Relaxed structures from a DFT study of Zr(NEt2)4 adsorbed on hydroxylated α-Al2O3(0001), with 15.3 bridging OH per nm²

They can include metastable forms and reference structures, such as a clean host or a free molecule. Learned potentials proposed many of the starting structures, and made any amorphous part.

The free adsorbate (C16H40N4Zr), relaxed in r2SCAN+rVV10:
61
C16H40N4Zr
Zr -0.135 0.086 0.072
C 3.276 0.55 2.716
C 2.476 1.273 1.635
N 1.804 0.389 0.706
C 2.669 -0.467 -0.096
C 3.641 0.269 -1.013
H 2.638 -0.151 3.258
H 4.111 -0.011 2.293
H 3.689 1.265 3.43
H 1.714 1.894 2.115
H 3.142 1.974 1.107
H 3.224 -1.176 0.536
H 2.024 -1.103 -0.727
H 3.101 0.943 -1.682
H 4.362 0.858 -0.444
H 4.203 -0.441 -1.623
C -2.729 -2.334 1.686
C -2.038 -2.251 0.327
N -0.629 -1.887 0.403
C 0.251 -2.983 0.777
C 0.563 -3.934 -0.378
H -3.773 -2.637 1.576
H -2.701 -1.359 2.175
H -2.238 -3.057 2.339
H -2.16 -3.202 -0.212
H -2.563 -1.504 -0.282
H -0.179 -3.556 1.611
H 1.188 -2.564 1.157
H 1.062 -3.398 -1.187
H -0.346 -4.38 -0.785
H 1.214 -4.747 -0.049
C -0.916 2.639 2.985
C -1.212 1.253 2.415
N -1.57 1.237 1.007
C -2.814 1.913 0.713
C -3.301 1.642 -0.699
H -0.178 3.159 2.37
H -1.819 3.25 3.011
H -0.533 2.568 4.005
H -1.999 0.776 3.024
H -0.315 0.619 2.56
H -2.716 3.001 0.852
H -3.585 1.587 1.433
H -3.484 0.576 -0.853
H -4.233 2.177 -0.89
H -2.563 1.958 -1.438
C 0.483 2.712 -1.692
C 0.167 1.579 -2.658
N -0.287 0.38 -1.977
C -0.829 -0.613 -2.891
C 0.209 -1.255 -3.81
H -0.396 2.984 -1.102
H 0.816 3.599 -2.234
H 1.282 2.43 -0.999
H -0.617 1.915 -3.359
H 1.057 1.385 -3.277
H -1.621 -0.156 -3.508
H -1.306 -1.404 -2.303
H -0.249 -2.031 -4.427
H 1.006 -1.713 -3.219
H 0.663 -0.524 -4.48

A slab (Al49C16H61N4O84Zr), relaxed in r2SCAN+rVV10 with the first 35 atoms held:
215
Lattice="12.5758 0 0 -6.2879 10.891 0 0 0 31" pbc="T T F"
Al 0.001 0 5
Al 8.085 1.556 5
Al 3.594 3.112 5
Al -0.897 4.668 5
Al 7.187 6.224 5
Al 2.696 7.78 5
Al -1.796 9.335 5
O 11.002 0.59 5.137
O 1.299 1.069 5.137
O 3.871 1.453 5.137
O 6.511 2.146 5.137
O 9.383 2.625 5.137
O -0.621 3.009 5.137
O 2.019 3.702 5.137
O 4.892 4.181 5.137
O 7.464 4.565 5.137
O -2.472 5.258 5.137
O 0.401 5.737 5.137
O 2.972 6.121 5.137
O 5.612 6.814 5.137
O -4.091 7.293 5.137
O -1.519 7.677 5.137
O 1.121 8.369 5.137
O 3.994 8.848 5.137
O 6.565 9.233 5.137
O -3.37 9.925 5.137
O -0.498 10.404 5.137
O 2.074 10.789 5.137
Al 5.391 1.038 6.002
Al 0.899 2.594 6.002
Al 8.984 4.149 6.002
Al 4.492 5.705 6.002
Al 0.001 7.261 6.002
Al -4.49 8.817 6.002
Al 3.594 10.373 6.002
Al 2.696 0.519 6.281
Al 10.78 2.075 6.281
Al 6.289 3.631 6.281
Al 1.797 5.187 6.281
Al -2.694 6.743 6.281
Al 5.39 8.299 6.281
Al 0.899 9.854 6.281
O 4.275 0.066 7.281
O 6.788 0.559 7.279
O 9.598 0.933 7.279
O -0.216 1.621 7.282
O 2.297 2.115 7.279
O 5.106 2.489 7.279
O 7.868 3.177 7.281
O 10.382 3.67 7.278
O 0.615 4.045 7.278
O 3.377 4.733 7.281
O 5.891 5.227 7.278
O 8.699 5.6 7.279
O -1.115 6.289 7.279
O 1.399 6.783 7.277
O 4.208 7.157 7.279
O 6.97 7.845 7.281
O -3.093 8.339 7.278
O -0.283 8.712 7.279
O 2.479 9.401 7.28
O 4.993 9.895 7.279
O -4.775 10.269 7.28
Al -0.897 4.668 8.149
Al 8.085 1.554 8.151
Al 3.595 3.111 8.151
Al 7.187 6.223 8.151
Al 2.695 7.778 8.151
Al -1.795 9.334 8.152
Al -6.286 10.89 8.152
Al 5.387 1.038 8.613
Al 0.897 2.594 8.611
Al 8.979 4.149 8.611
Al 4.489 5.707 8.612
Al -0.003 7.264 8.611
Al -4.493 8.818 8.612
Al 3.59 10.373 8.611
O 8.36 0.12 9.464
O 11.185 0.477 9.471
O 1.112 0.966 9.47
O 3.869 1.678 9.466
O 6.693 2.036 9.467
O 9.195 2.518 9.464
O -0.62 3.232 9.465
O 2.199 3.591 9.472
O 4.706 4.076 9.466
O 7.462 4.788 9.467
O -2.29 5.145 9.467
O 0.212 5.633 9.463
O 2.969 6.346 9.462
O 5.798 6.701 9.467
O 8.297 7.187 9.466
O -1.525 7.899 9.459
O 1.307 8.257 9.466
O 3.809 8.745 9.467
O 6.565 9.457 9.466
O -3.187 9.815 9.469
O -0.687 10.297 9.466
Al 2.698 0.518 10.389
Al 10.777 2.072 10.382
Al 6.289 3.628 10.39
Al 1.793 5.189 10.389
Al -2.695 6.741 10.384
Al 5.393 8.299 10.385
Al 0.897 9.851 10.389
Al 12.555 0.022 10.726
Al 8.061 1.574 10.723
Al 3.571 3.136 10.721
Al -0.919 4.685 10.717
Al 7.164 6.243 10.722
Al 2.676 7.8 10.723
Al -1.818 9.353 10.723
O 6.926 0.446 11.592
H 4.83 0.594 11.649
O 9.602 1.096 11.572
O -0.423 1.547 11.631
O 2.45 2.002 11.613
H 0.329 2.164 11.642
O 5.109 2.661 11.575
O 7.662 3.095 11.632
O 10.524 3.551 11.596
O 0.615 4.236 11.588
O 3.175 4.665 11.615
O 6.04 5.112 11.614
H 3.928 5.281 11.629
O 8.704 5.769 11.576
O -1.323 6.208 11.624
O 1.55 6.672 11.612
H -0.571 6.826 11.645
O 4.222 7.323 11.558
O 6.766 7.765 11.631
O -2.95 8.223 11.601
O -0.275 8.868 11.554
O 2.274 9.321 11.63
O 5.147 9.779 11.616
H 3.018 9.948 11.645
O -4.767 10.44 11.574
O -2.216 10.875 11.636
H 8.416 3.709 11.652
H 7.521 8.378 11.65
H 7.263 0.177 12.449
H 2.857 1.719 12.435
H -1.663 3.247 12.419
H 6.441 4.825 12.438
H 1.934 6.367 12.438
H -2.564 7.952 12.438
H 5.552 9.483 12.435
H 9.76 1.36 12.478
H 5.264 2.933 12.479
H 0.741 4.569 12.482
H 8.856 6.059 12.475
H 4.403 7.556 12.468
H -0.081 9.041 12.476
H -4.603 10.707 12.478
H 1.09 2.901 13.674
H -1.181 4.738 13.68
H 3.744 9.177 13.913
H 3.139 4.242 14
H 1.203 9.672 14.019
H -1.738 7.036 14.105
H -1.769 8.788 14.147
H -0.425 10.397 14.076
H -1.166 2.303 14.332
H 3.705 6.638 14.251
H 2.141 7.459 14.258
H 3.346 2.613 14.663
C 1.309 3.313 14.668
C -0.904 4.429 14.698
C 0.455 10.136 14.67
C 2.803 3.556 14.78
C 3.075 7.334 14.836
C -1.669 7.895 14.783
H 9.951 3.145 14.877
N 0.543 4.526 14.913
C 3.758 8.702 14.898
C -1.542 3.077 15.007
H 7.159 0.183 15.05
H -3.798 7.901 15.229
H 4.795 8.616 15.229
H -1.402 5.181 15.348
H 1.02 2.53 15.389
N -0.363 7.879 15.427
H 3.234 9.361 15.593
H 3.065 3.973 15.756
C -2.842 7.868 15.762
C 0.102 9.203 15.828
H -1.339 2.753 16.029
Zr 0.752 6.225 16.071
N 2.749 6.74 16.127
H 4.668 5.948 16.359
H -2.814 6.959 16.369
H -2.81 8.722 16.441
H 0.994 9.078 16.452
H -0.638 9.706 16.471
C 3.916 6.504 16.948
H 4.397 7.454 17.225
H 0.725 3.65 17.407
H -1.762 3.736 18.024
H 3.179 4.749 17.982
N 0.231 5.594 17.981
H -0.723 8.182 18.147
C 3.597 5.731 18.213
C 0.345 4.174 18.291
H 0.977 8.139 18.646
C -0.962 3.515 18.733
H -0.842 2.431 18.793
H 4.501 5.586 18.807
H 2.863 6.264 18.822
C -0.041 7.857 18.934
H 1.097 4.028 19.085
C -0.148 6.361 19.153
H -1.175 6.125 19.469
H -1.278 3.866 19.716
H -0.293 8.4 19.847
H 0.501 6.067 19.996

A slab (Al49C16H61N4O84Zr), relaxed in r2SCAN+rVV10 with the first 35 atoms held:
215
Lattice="12.5758 0 0 -6.2879 10.891 0 0 0 31" pbc="T T F"
Al 0.001 0 5
Al 8.085 1.556 5
Al 3.594 3.112 5
Al -0.897 4.668 5
Al 7.187 6.224 5
Al 2.696 7.78 5
Al -1.796 9.335 5
O 11.002 0.59 5.137
O 1.299 1.069 5.137
O 3.871 1.453 5.137
O 6.511 2.146 5.137
O 9.383 2.625 5.137
O -0.621 3.009 5.137
O 2.019 3.702 5.137
O 4.892 4.181 5.137
O 7.464 4.565 5.137
O -2.472 5.258 5.137
O 0.401 5.737 5.137
O 2.972 6.121 5.137
O 5.612 6.814 5.137
O -4.091 7.293 5.137
O -1.519 7.677 5.137
O 1.121 8.369 5.137
O 3.994 8.848 5.137
O 6.565 9.233 5.137
O -3.37 9.925 5.137
O -0.498 10.404 5.137
O 2.074 10.789 5.137
Al 5.391 1.038 6.002
Al 0.899 2.594 6.002
Al 8.984 4.149 6.002
Al 4.492 5.705 6.002
Al 0.001 7.261 6.002
Al -4.49 8.817 6.002
Al 3.594 10.373 6.002
Al 2.696 0.519 6.281
Al 10.78 2.074 6.28
Al 6.289 3.631 6.281
Al 1.798 5.187 6.281
Al -2.694 6.743 6.28
Al 5.39 8.298 6.282
Al 0.899 9.854 6.281
O 4.275 0.065 7.282
O 6.789 0.559 7.279
O 9.598 0.932 7.279
O -0.216 1.62 7.281
O 2.298 2.114 7.278
O 5.106 2.488 7.279
O 7.869 3.176 7.28
O 10.382 3.67 7.276
O 0.615 4.044 7.277
O 3.376 4.733 7.281
O 5.89 5.227 7.278
O 8.7 5.601 7.277
O -1.115 6.289 7.279
O 1.399 6.783 7.279
O 4.207 7.156 7.281
O 6.97 7.845 7.281
O -3.092 8.339 7.279
O -0.284 8.712 7.279
O 2.478 9.401 7.282
O 4.992 9.893 7.279
O -4.775 10.268 7.28
Al -0.896 4.666 8.146
Al 7.187 6.222 8.149
Al 8.086 1.554 8.151
Al 3.594 3.11 8.151
Al 2.696 7.779 8.155
Al -1.795 9.334 8.152
Al -6.287 10.889 8.152
Al 5.387 1.038 8.612
Al 0.897 2.592 8.611
Al 8.981 4.149 8.609
Al 4.488 5.707 8.612
Al -0.002 7.261 8.611
Al -4.495 8.818 8.613
Al 3.591 10.371 8.613
O 8.361 0.121 9.467
O 11.185 0.478 9.468
O 1.112 0.964 9.469
O 3.869 1.675 9.466
O 6.695 2.034 9.467
O 9.197 2.521 9.466
O -0.624 3.23 9.46
O 2.204 3.587 9.467
O 4.705 4.075 9.463
O 7.464 4.788 9.458
O -2.289 5.143 9.464
O 0.214 5.629 9.458
O 2.967 6.343 9.468
O 5.794 6.701 9.47
O 8.3 7.188 9.466
O -1.52 7.902 9.464
O 1.302 8.257 9.47
O 3.804 8.74 9.468
O 6.562 9.454 9.466
O -3.188 9.812 9.471
O -0.685 10.3 9.467
Al 2.695 0.517 10.39
Al 10.781 2.072 10.385
Al 6.29 3.629 10.38
Al 1.796 5.184 10.388
Al -2.692 6.74 10.385
Al 5.386 8.295 10.396
Al 0.899 9.852 10.39
Al 12.553 0.018 10.724
Al 8.063 1.577 10.722
Al 3.573 3.132 10.721
Al -0.919 4.683 10.711
Al 7.168 6.243 10.716
Al 2.667 7.791 10.729
Al -1.82 9.355 10.724
O 6.934 0.447 11.608
H 4.822 0.601 11.648
O 9.603 1.107 11.575
O -0.422 1.54 11.63
O 2.45 2.001 11.619
O 5.113 2.657 11.57
O 7.663 3.097 11.63
O -2.038 3.555 11.614
O 0.624 4.205 11.554
O 3.171 4.655 11.622
O 6.045 5.104 11.594
H 3.911 5.286 11.637
O 8.707 5.764 11.568
O -1.317 6.207 11.61
O 1.529 6.667 11.606
H -0.559 6.818 11.629
O 4.207 7.325 11.58
O 6.766 7.76 11.63
O -2.938 8.219 11.616
O -0.279 8.888 11.58
O 2.274 9.32 11.628
O 5.133 9.78 11.6
H 3.034 9.927 11.635
O -4.77 10.433 11.572
O -2.219 10.878 11.631
H 0.332 2.153 11.652
H 8.414 3.714 11.652
H 7.515 8.38 11.651
H 2.859 1.701 12.434
H -1.625 3.262 12.431
H 6.444 4.81 12.416
H -2.529 7.935 12.438
H 5.49 9.511 12.449
H 7.309 0.184 12.452
H 9.757 1.415 12.468
H 5.282 2.922 12.474
H 0.8 4.476 12.455
H 8.87 6.036 12.472
H 1.815 6.418 12.491
H 4.333 7.578 12.496
H -0.13 9.195 12.475
H -4.612 10.691 12.48
H -0.478 5.016 13.744
H 4.335 5.379 13.843
H 5.706 6.446 13.763
H 2.66 10.75 13.797
H 2.059 3.977 13.861
H -0.483 7.46 13.935
H 6.35 8.418 14.119
H 2.016 8.566 14.249
H 4.866 9.368 14.358
H 6.442 4.217 14.545
C 5.062 5.906 14.468
H -1.984 6.772 14.573
C -0.273 5.472 14.723
C -0.906 6.85 14.735
H 0.568 9.45 14.678
C 2.395 10.593 14.844
C 1.867 4.265 14.907
C 5.711 8.896 14.866
N 1.149 5.537 14.999
C 1.616 9.281 14.992
H 8.108 0.564 15.187
H 0.297 2.787 15.205
C 5.904 4.881 15.231
H 2.883 4.421 15.322
N 4.35 6.839 15.331
H 6.293 9.683 15.353
H 3.319 10.55 15.424
H -0.788 4.834 15.46
H 1.915 2.231 15.626
C 1.243 3.092 15.657
H -0.734 7.357 15.688
H 5.273 4.262 15.872
H 6.651 5.363 15.865
C 5.194 7.889 15.892
Zr 2.418 6.761 16.09
N 1.677 8.679 16.315
H 6.05 7.456 16.433
H 4.611 8.431 16.65
H 1.064 3.347 16.704
H 1.179 10.556 17.105
H -0.078 5.403 17.36
C 1.097 9.494 17.367
H 0.015 9.296 17.462
H 4.245 3.799 18.001
N 2.566 5.963 17.997
H 4.623 6.299 18.007
H 0.015 6.963 18.187
C 0.111 5.882 18.321
C 3.866 5.831 18.643
C 1.774 9.284 18.712
H 2.825 9.578 18.657
C 4.288 4.389 18.919
C 1.485 5.513 18.855
H 1.521 4.424 19.009
H -0.668 5.56 19.014
H 1.743 8.237 19.013
H 5.311 4.356 19.301
H 1.288 9.883 19.485
H 3.864 6.391 19.594
H 3.643 3.912 19.658
H 1.614 5.959 19.856

A slab (Al49C16H61N4O84Zr), relaxed in r2SCAN+rVV10 with the first 35 atoms held:
215
Lattice="12.5758 0 0 -6.2879 10.891 0 0 0 31" pbc="T T F"
Al 0.001 0 5
Al 8.085 1.556 5
Al 3.594 3.112 5
Al -0.897 4.668 5
Al 7.187 6.224 5
Al 2.696 7.78 5
Al -1.796 9.335 5
O 11.002 0.59 5.137
O 1.299 1.069 5.137
O 3.871 1.453 5.137
O 6.511 2.146 5.137
O 9.383 2.625 5.137
O -0.621 3.009 5.137
O 2.019 3.702 5.137
O 4.892 4.181 5.137
O 7.464 4.565 5.137
O -2.472 5.258 5.137
O 0.401 5.737 5.137
O 2.972 6.121 5.137
O 5.612 6.814 5.137
O -4.091 7.293 5.137
O -1.519 7.677 5.137
O 1.121 8.369 5.137
O 3.994 8.848 5.137
O 6.565 9.233 5.137
O -3.37 9.925 5.137
O -0.498 10.404 5.137
O 2.074 10.789 5.137
Al 5.391 1.038 6.002
Al 0.899 2.594 6.002
Al 8.984 4.149 6.002
Al 4.492 5.705 6.002
Al 0.001 7.261 6.002
Al -4.49 8.817 6.002
Al 3.594 10.373 6.002
Al 2.696 0.519 6.28
Al 10.78 2.075 6.281
Al 6.289 3.631 6.281
Al 1.797 5.187 6.281
Al -2.694 6.743 6.281
Al 5.39 8.299 6.281
Al 0.899 9.854 6.28
O 4.275 0.066 7.28
O 6.789 0.559 7.277
O 9.598 0.933 7.279
O -0.216 1.621 7.281
O 2.298 2.115 7.279
O 5.106 2.489 7.279
O 7.869 3.177 7.281
O 10.383 3.671 7.278
O 0.615 4.044 7.278
O 3.376 4.733 7.282
O 5.89 5.227 7.279
O 8.699 5.6 7.279
O -1.115 6.288 7.279
O 1.399 6.782 7.277
O 4.208 7.156 7.28
O 6.97 7.845 7.282
O -3.093 8.338 7.277
O -0.283 8.712 7.277
O 2.48 9.401 7.28
O 4.993 9.894 7.278
O -4.775 10.268 7.279
Al -0.896 4.667 8.15
Al -1.795 9.333 8.148
Al 8.086 1.554 8.151
Al 3.595 3.111 8.151
Al 7.188 6.222 8.152
Al 2.695 7.778 8.15
Al -6.286 10.889 8.151
Al 5.388 1.038 8.61
Al 0.897 2.594 8.612
Al 8.981 4.15 8.611
Al 4.488 5.707 8.612
Al -0.003 7.263 8.611
Al -4.494 8.817 8.612
Al 3.592 10.373 8.611
O 8.361 0.122 9.463
O 11.186 0.477 9.469
O 1.113 0.964 9.467
O 3.869 1.677 9.463
O 6.694 2.034 9.468
O 9.197 2.52 9.466
O -0.619 3.233 9.465
O 2.199 3.589 9.473
O 4.706 4.076 9.465
O 7.462 4.788 9.466
O -2.289 5.145 9.469
O 0.214 5.633 9.462
O 2.97 6.345 9.466
O 5.796 6.701 9.47
O 8.297 7.187 9.467
O -1.526 7.898 9.457
O 1.308 8.258 9.461
O 3.81 8.743 9.466
O 6.564 9.456 9.465
O -3.187 9.814 9.466
O -0.686 10.299 9.462
Al 2.697 0.517 10.384
Al 10.782 2.073 10.384
Al 6.288 3.629 10.386
Al 1.795 5.188 10.392
Al -2.694 6.74 10.389
Al 5.393 8.298 10.388
Al 0.898 9.852 10.382
Al 12.556 0.021 10.724
Al 8.063 1.575 10.722
Al 3.571 3.132 10.721
Al -0.917 4.689 10.719
Al 7.164 6.243 10.724
Al 2.676 7.799 10.721
Al -1.819 9.352 10.717
O -0.276 8.871 11.542
O 6.936 0.443 11.606
H 4.83 0.595 11.645
O 9.603 1.102 11.573
O -0.423 1.542 11.626
O 2.451 1.997 11.614
O 5.112 2.656 11.57
O 7.663 3.1 11.625
O -2.042 3.554 11.603
H 8.412 3.721 11.628
O 0.618 4.236 11.591
O 3.176 4.659 11.618
O 6.04 5.11 11.613
H 3.928 5.275 11.635
O 8.705 5.767 11.576
O -1.32 6.21 11.627
O 1.538 6.679 11.603
H -0.57 6.829 11.642
O 4.215 7.324 11.571
O 6.765 7.765 11.631
O -2.943 8.222 11.608
O 2.278 9.325 11.619
O 5.144 9.779 11.613
H 3.03 9.942 11.64
O -4.765 10.435 11.568
O -2.215 10.876 11.627
H 0.329 2.158 11.664
H 7.52 8.378 11.651
H 7.322 0.149 12.435
H 2.862 1.694 12.428
H -1.646 3.256 12.426
H 6.44 4.826 12.439
H -2.554 7.953 12.445
H 5.543 9.492 12.438
H 9.767 1.374 12.476
H 5.279 2.922 12.474
H 0.737 4.582 12.479
H 8.863 6.051 12.477
H 1.86 6.398 12.463
H 4.38 7.588 12.476
H -0.105 9.064 12.463
H -4.588 10.678 12.476
H 2.21 3.579 13.687
H 9.179 3.824 13.765
H 1.377 8.505 13.798
H 3.133 5.896 13.871
H -0.281 3.314 13.96
H -1.927 9.777 14.065
H 0.292 9.861 14.062
H -1.56 5.391 14.16
H 0.588 1.858 14.413
H -3.081 6.124 14.638
C 0.891 9.093 14.582
C 0.424 2.903 14.684
C 1.722 3.685 14.666
H -2.693 8.292 14.658
H 2.568 10.455 14.739
C 9.51 3.984 14.793
C -2.357 5.333 14.923
C 2.726 5.89 14.896
N 1.502 5.092 14.955
C -2.255 9.246 14.963
H 10.172 3.166 15.088
H 2.468 6.942 15.115
H 2.408 3.236 15.403
H 8.626 3.945 15.431
N 0.008 8.252 15.372
H -3.044 9.843 15.429
C 1.963 9.82 15.392
H 4.244 4.494 15.598
H -0.048 2.94 15.669
H 4.667 6.191 15.8
C 3.843 5.475 15.854
C -1.113 8.996 15.945
H 2.628 9.104 15.881
Zr 0.149 6.287 16.005
N -1.801 5.619 16.239
H 1.524 10.45 16.169
H -0.757 9.957 16.35
H -1.512 8.445 16.806
H 3.479 5.449 16.883
H -3.607 6.416 16.933
H 1.569 3.849 17.331
C -2.826 5.703 17.26
H 9.237 4.737 17.376
N 0.911 6.505 17.921
H 0.635 8.568 17.934
H -0.084 3.957 17.956
H 3.124 8.128 17.986
C 0.973 4.042 18.225
C -2.306 6.128 18.622
H -1.825 7.107 18.588
C 1.066 7.796 18.577
C 1.284 5.412 18.803
C 2.513 8.178 18.891
H 1.199 3.26 18.952
H -1.572 5.417 19.003
H 2.354 5.45 19.057
H -3.133 6.179 19.333
H 2.561 9.196 19.282
H 0.486 7.805 19.517
H 2.958 7.517 19.635
H 0.748 5.53 19.762

The free adsorbate (C16H40N4Zr), relaxed in r2SCAN+rVV10:
61
C16H40N4Zr
Zr 0.099 -0.07 -0.088
C -0.153 3.644 -1.944
C -0.532 2.912 -0.658
N -0.974 1.539 -0.851
C -2.292 1.424 -1.459
C -3.436 1.627 -0.466
H 0.636 3.11 -2.476
H -1.004 3.743 -2.618
H 0.207 4.65 -1.718
H 0.337 2.902 0.009
H -1.297 3.501 -0.128
H -2.399 2.135 -2.289
H -2.388 0.434 -1.914
H -3.383 0.878 0.328
H -3.388 2.612 0.001
H -4.406 1.539 -0.96
C 1.893 -2.023 -2.479
C 0.508 -2.568 -2.193
N -0.24 -1.73 -1.278
C -1.654 -2.076 -1.223
C -1.955 -3.525 -0.843
H 2.444 -2.702 -3.133
H 2.462 -1.897 -1.554
H 1.833 -1.051 -2.971
H -0.048 -2.661 -3.141
H 0.601 -3.591 -1.798
H -2.141 -1.862 -2.19
H -2.148 -1.417 -0.488
H -1.448 -3.804 0.081
H -1.635 -4.21 -1.628
H -3.029 -3.663 -0.7
C 3.159 2.479 -0.956
C 2.554 1.096 -1.188
N 2.107 0.405 0.015
C 3.188 0.15 0.946
C 2.798 -0.817 2.048
H 2.48 3.118 -0.388
H 4.099 2.411 -0.407
H 3.369 2.966 -1.911
H 3.29 0.477 -1.727
H 1.695 1.197 -1.87
H 3.546 1.084 1.404
H 4.048 -0.26 0.39
H 2.469 -1.772 1.63
H 3.648 -1.008 2.705
H 1.978 -0.418 2.647
C -0.654 1.777 2.625
C -0.93 0.315 2.923
N -0.548 -0.556 1.827
C -0.546 -1.958 2.222
C -1.916 -2.516 2.604
H 0.401 1.932 2.376
H -0.891 2.399 3.49
H -1.259 2.12 1.785
H -0.371 0.016 3.828
H -1.994 0.202 3.178
H 0.143 -2.103 3.072
H -0.136 -2.551 1.396
H -1.854 -3.59 2.793
H -2.639 -2.35 1.802
H -2.302 -2.044 3.509
